Relaxed crystal structures

EuBeGe (P63/mmc), relaxed in r2SCAN:
{"group": "P6_3/mmc", "cell": {"a": 4.01, "c": 8.697}, "sites": [["Eu", "2a", 0, 0, 0], ["Be", "2c", "1/3", "2/3", 0.25], ["Ge", "2d", "1/3", "2/3", 0.75]]}

EuBeSi (I41md), relaxed in r2SCAN:
{"group": "I4_1md", "cell": {"a": 4.085, "c": 13.874}, "sites": [["Eu", "4a", 0, 0, 0], ["Be", "4a", 0, 0, 0.584], ["Si", "4a", 0, 0, 0.4167]]}

Eu2IrCu3 (R-3m), relaxed in r2SCAN:
{"group": "R-3m", "cell": {"a": 5.212, "c": 13.366}, "sites": [["Eu", "6c", 0, 0, 0.3727], ["Cu", "9d", 0.5, 0, 0.5], ["Ir", "3a", 0, 0, 0]]}

Eu2GaAl3 (R-3m), relaxed in r2SCAN:
{"group": "R-3m", "cell": {"a": 5.631, "c": 14.026}, "sites": [["Eu", "6c", 0, 0, 0.3739], ["Al", "9d", 0.5, 0, 0.5], ["Ga", "3a", 0, 0, 0]]}

EuGa2 (Imma), relaxed in r2SCAN:
{"group": "Imma", "cell": {"a": 4.557, "b": 7.525, "c": 7.655}, "sites": [["Eu", "4e", 0, 0.25, 0.5442], ["Ga", "8h", 0, 0.0609, 0.1616]]}
